Relaxed structures: P4/nmm SmSF(001) on P63/mmc MoS2(0001)

3 cells of SmSF(001) on 5 of MoS2(0001), with [110] along [1-100]; the film is strained by +0.6% and −3.2% in the plane and +1.5% along its normal. The learned potential PET-MAD placed the film on the substrate, for up to three pairs of terminations. DFT then relaxed up to 6 Å on each side of the interface, with the rest of the substrate held and the rest of the film rigid, and the same atoms of each slab alone.

The interface (18 F, 20 Mo, 58 S and 18 Sm atoms), relaxed in r2SCAN+rVV10:
114
Lattice="0 5.4989 0 -7.9369 -2.7494 0 0 0 57.6" pbc="T T F"
S -6.351 -1.832 7.108
S -4.763 0.918 7.108
S -1.589 0.918 7.108
S -3.176 3.667 7.108
S -0.001 3.667 7.108
Mo -4.764 -0.916 8.664
Mo -6.352 1.833 8.664
Mo -3.177 1.833 8.664
Mo -0.002 1.833 8.664
Mo -1.59 4.583 8.664
S -6.352 -1.831 10.219
S -4.764 0.918 10.219
S -1.589 0.918 10.219
S -3.177 3.668 10.219
S -0.002 3.668 10.219
S -4.762 -0.916 13.269
S -6.349 1.833 13.269
S -3.175 1.833 13.269
S 0 1.833 13.269
S -1.587 4.582 13.269
Mo -6.349 -1.833 14.825
Mo -4.762 0.916 14.825
Mo -1.587 0.916 14.825
Mo -3.175 3.666 14.825
Mo 0 3.666 14.825
S -4.762 -0.916 16.38
S -6.349 1.833 16.38
S -3.175 1.833 16.38
S 0 1.833 16.38
S -1.587 4.582 16.38
S -6.349 -1.833 19.47
S -4.762 0.916 19.47
S -1.587 0.916 19.47
S -3.175 3.666 19.47
S 0 3.666 19.47
Mo -4.762 -0.916 21.026
Mo -6.349 1.833 21.026
Mo -3.175 1.833 21.026
Mo 0 1.833 21.026
Mo -1.587 4.582 21.026
S -6.349 -1.833 22.581
S -4.762 0.916 22.581
S -1.587 0.916 22.581
S -3.175 3.666 22.581
S 0 3.666 22.581
S -7.926 -0.905 25.624
S -4.758 -0.907 25.626
S -6.341 1.841 25.627
S -3.171 1.846 25.622
S -1.579 4.597 25.622
Mo -6.343 -1.827 27.183
Mo -7.931 0.928 27.179
Mo -4.754 0.924 27.182
Mo -1.58 0.935 27.173
Mo -3.168 3.681 27.175
S -7.93 -0.905 28.734
S -4.756 -0.914 28.735
S -6.341 1.831 28.737
S -3.166 1.853 28.729
S -1.581 4.608 28.727
S -6.609 -2.222 31.919
S -3.963 0.514 31.918
S -1.318 3.25 31.916
Sm -6.609 0.515 32.881
Sm -1.317 0.515 32.885
Sm -3.964 3.264 32.883
F -7.933 -0.859 34.45
F -5.285 -0.858 34.448
F -2.641 -0.861 34.444
F -7.931 1.89 34.443
F -5.287 1.891 34.445
F -2.64 1.889 34.448
Sm -6.609 -2.233 36.015
Sm -3.964 0.516 36.015
Sm -1.318 3.265 36.016
S -6.609 0.516 36.895
S -1.318 0.516 36.895
S -3.963 3.266 36.895
S -6.608 -2.234 38.931
S -3.962 0.515 38.931
S -1.317 3.265 38.931
Sm -6.608 0.515 39.817
Sm -1.317 0.515 39.817
Sm -3.962 3.264 39.817
F -7.932 -0.86 41.391
F -5.287 -0.86 41.391
F -2.64 -0.86 41.391
F -7.932 1.889 41.391
F -5.286 1.889 41.391
F -2.641 1.889 41.391
Sm -6.609 -2.233 42.965
Sm -3.963 0.516 42.965
Sm -1.318 3.265 42.965
S -6.609 0.516 43.85
S -1.318 0.516 43.85
S -3.963 3.266 43.85
S -6.608 -2.234 45.886
S -3.962 0.515 45.886
S -1.317 3.265 45.886
Sm -6.609 0.515 46.717
Sm -1.318 0.515 46.717
Sm -3.964 3.264 46.717
F -7.928 -0.858 48.257
F -5.282 -0.862 48.258
F -2.637 -0.858 48.257
F -7.928 1.887 48.258
F -5.283 1.891 48.257
F -2.636 1.887 48.258
Sm -6.607 -2.239 49.782
Sm -3.962 0.51 49.782
Sm -1.316 3.26 49.782
S -6.606 0.515 50.74
S -1.315 0.514 50.74
S -3.961 3.264 50.74

The strained slab of P4/nmm SmSF(001) alone (18 F, 18 S and 18 Sm atoms), relaxed in r2SCAN+rVV10:
54
Lattice="0 5.4989 0 -7.9369 -2.7494 0 0 0 32" pbc="T T F"
S -6.606 -2.229 6.506
S -3.96 0.52 6.506
S -1.314 3.269 6.506
Sm -6.606 0.52 7.485
Sm -1.314 0.52 7.485
Sm -3.96 3.27 7.485
F -7.929 -0.854 9.051
F -5.283 -0.854 9.052
F -2.637 -0.854 9.051
F -7.928 1.895 9.052
F -5.283 1.895 9.051
F -2.637 1.895 9.052
Sm -6.606 -2.229 10.619
Sm -3.96 0.521 10.619
Sm -1.315 3.27 10.619
S -6.606 0.521 11.499
S -1.315 0.521 11.499
S -3.96 3.27 11.499
S -6.604 -2.23 13.536
S -3.959 0.52 13.536
S -1.313 3.269 13.536
Sm -6.605 0.519 14.421
Sm -1.313 0.519 14.421
Sm -3.959 3.269 14.421
F -7.928 -0.856 15.995
F -5.283 -0.856 15.996
F -2.637 -0.856 15.995
F -7.929 1.894 15.996
F -5.283 1.894 15.995
F -2.638 1.894 15.996
Sm -6.606 -2.229 17.569
Sm -3.96 0.52 17.569
Sm -1.315 3.27 17.569
S -6.606 0.521 18.455
S -1.315 0.521 18.455
S -3.96 3.27 18.455
S -6.604 -2.23 20.491
S -3.959 0.52 20.491
S -1.313 3.269 20.491
Sm -6.606 0.519 21.322
Sm -1.315 0.519 21.322
Sm -3.961 3.269 21.322
F -7.925 -0.854 22.862
F -5.279 -0.858 22.863
F -2.634 -0.854 22.862
F -7.924 1.891 22.863
F -5.279 1.896 22.862
F -2.633 1.891 22.863
Sm -6.604 -2.235 24.386
Sm -3.958 0.515 24.386
Sm -1.313 3.264 24.386
S -6.603 0.519 25.344
S -1.312 0.519 25.344
S -3.957 3.268 25.344
